Relaxed structures from a DFT study of gaseous MoO2Cl2(py); name: dichlorodioxo(pyridine)molybdenum

They can include metastable forms and fragments. An ion may have rearranged or come apart. Learned potentials proposed many of the starting structures.

The neutral form of MoO2Cl2(py) (5 C, 2 Cl, 5 H, 1 Mo, 1 N and 2 O atoms, singlet), relaxed in ωB97X-D3(BJ):
16
pbc="F F F"
Mo 0.249 2.502 0.533
O 1.828 2.121 0.915
O 0.093 2.725 -1.113
Cl 0.042 4.626 1.341
Cl -1.537 1.791 1.84
C -0.732 -0.113 -0.965
C -0.902 -1.456 -1.282
C -0.185 -2.41 -0.561
C 0.68 -1.985 0.446
C 0.792 -0.622 0.699
N 0.095 0.284 0.007
H -1.263 0.678 -1.498
H -1.587 -1.741 -2.083
H -0.297 -3.475 -0.784
H 1.266 -2.695 1.033
H 1.459 -0.23 1.471

The cation of MoO2Cl2(py) (5 C, 2 Cl, 5 H, 1 Mo, 1 N and 2 O atoms, charge +1, doublet), relaxed in ωB97X-D3(BJ):
16
pbc="F F F"
Mo -0.902 2.856 0.219
O 0.54 1.646 -0.281
O -1.816 2.992 -1.13
Cl -0.024 4.68 1.125
Cl -1.849 1.435 1.672
C -0.203 -0.351 -1.197
C -0.283 -1.732 -1.157
C 0.309 -2.42 -0.095
C 0.973 -1.706 0.906
C 1.027 -0.324 0.829
N 0.439 0.294 -0.208
H -0.626 0.279 -1.981
H -0.807 -2.256 -1.959
H 0.255 -3.511 -0.048
H 1.449 -2.209 1.749
H 1.518 0.326 1.554

The anion of MoO2Cl2(py) (5 C, 2 Cl, 5 H, 1 Mo, 1 N and 2 O atoms, charge -1, doublet), relaxed in ωB97X-D3(BJ):
16
pbc="F F F"
Mo 0.229 2.497 0.556
O 1.838 2.098 0.988
O -0.255 2.745 -1.071
Cl 0.218 4.774 1.272
Cl -1.468 1.858 2.118
C -0.687 -0.131 -1.022
C -0.854 -1.477 -1.347
C -0.173 -2.436 -0.596
C 0.652 -2.01 0.446
C 0.759 -0.644 0.699
N 0.099 0.263 -0.021
H -1.174 0.682 -1.568
H -1.506 -1.76 -2.176
H -0.282 -3.501 -0.822
H 1.21 -2.724 1.058
H 1.395 -0.235 1.488

The neutral form of MoOCl2(py) (5 C, 2 Cl, 5 H, 1 Mo, 1 N and 1 O atoms, triplet), relaxed in ωB97X-D3(BJ):
15
pbc="F F F"
Mo -0.773 2.59 -0.046
O 0.199 3.663 -0.849
Cl -0.748 2.789 2.266
Cl -2.793 2.125 -1.088
C 0.655 0.031 0.973
C 1.176 -1.257 0.961
C 0.807 -2.124 -0.068
C -0.076 -1.67 -1.047
C -0.555 -0.368 -0.968
N -0.192 0.465 0.022
H 0.897 0.746 1.761
H 1.86 -1.569 1.753
H 1.201 -3.143 -0.104
H -0.398 -2.314 -1.868
H -1.26 0.035 -1.698

The cation of MoOCl2(py) (5 C, 2 Cl, 5 H, 1 Mo, 1 N and 1 O atoms, charge +1, doublet), relaxed in ωB97X-D3(BJ):
15
pbc="F F F"
Mo -0.334 2.568 -0.323
O -1.954 2.609 -0.493
Cl 0.869 2.881 -2.167
Cl 0.483 3.414 1.567
C 0.166 -0.002 1.182
C 0.305 -1.368 1.364
C 0.199 -2.214 0.258
C -0.045 -1.664 -1.003
C -0.169 -0.29 -1.121
N -0.063 0.522 -0.044
H 0.237 0.7 2.013
H 0.494 -1.758 2.366
H 0.305 -3.296 0.378
H -0.136 -2.29 -1.893
H -0.356 0.189 -2.084

The anion of MoOCl2(py) (5 C, 2 Cl, 5 H, 1 Mo, 1 N and 1 O atoms, charge -1, doublet), relaxed in ωB97X-D3(BJ):
15
pbc="F F F"
Mo 2.556 0.012 -0.429
O 3.223 -1.369 -1.116
Cl 3.218 0.549 1.782
Cl 2.639 2.004 -1.708
C -0.21 -1.163 -0.474
C -1.566 -1.225 -0.266
C -2.263 -0.144 0.327
C -1.482 0.979 0.682
C -0.125 1 0.456
N 0.557 -0.061 -0.123
H 0.341 -1.988 -0.93
H -2.095 -2.134 -0.573
H -3.341 -0.177 0.499
H -1.942 1.858 1.145
H 0.49 1.86 0.727

The neutral form of MoO2Cl(py) (5 C, 1 Cl, 5 H, 1 Mo, 1 N and 2 O atoms, doublet), relaxed in ωB97X-D3(BJ):
15
pbc="F F F"
Mo 2.653 0.083 -0.245
O 3.299 -0.571 1.172
O 2.992 -0.673 -1.722
Cl 2.556 2.41 -0.254
C -0.202 -0.725 -0.95
C -1.581 -0.835 -0.837
C -2.224 -0.198 0.224
C -1.464 0.538 1.133
C -0.091 0.619 0.948
N 0.521 -0.009 -0.07
H 0.36 -1.207 -1.752
H -2.136 -1.418 -1.574
H -3.309 -0.272 0.34
H -1.926 1.056 1.976
H 0.551 1.202 1.611

The cation of MoO2Cl(py) (5 C, 1 Cl, 5 H, 1 Mo, 1 N and 2 O atoms, charge +1, singlet), relaxed in ωB97X-D3(BJ):
15
pbc="F F F"
Mo 2.563 0.215 -0.103
O 3.14 -0.176 1.393
O 3.106 -0.922 -1.169
Cl 3.101 2.278 -0.708
C -0.196 -0.436 -1.097
C -1.577 -0.532 -1.078
C -2.261 -0.197 0.094
C -1.543 0.225 1.217
C -0.163 0.301 1.137
N 0.491 -0.02 -0.005
H 0.391 -0.695 -1.982
H -2.105 -0.872 -1.971
H -3.352 -0.27 0.134
H -2.044 0.488 2.15
H 0.449 0.613 1.987

The anion of MoO2Cl(py) (5 C, 1 Cl, 5 H, 1 Mo, 1 N and 2 O atoms, charge -1, singlet), relaxed in ωB97X-D3(BJ):
15
pbc="F F F"
Mo 2.592 0.048 -0.182
O 3.224 -0.025 1.406
O 3.052 -1.096 -1.367
Cl 2.584 2.273 -1.013
C -0.213 -0.564 -1.041
C -1.577 -0.681 -0.92
C -2.251 -0.218 0.236
C -1.443 0.385 1.227
C -0.08 0.488 1.068
N 0.582 -0.01 -0.047
H 0.324 -0.916 -1.923
H -2.13 -1.138 -1.747
H -3.334 -0.298 0.344
H -1.886 0.794 2.141
H 0.557 0.957 1.819
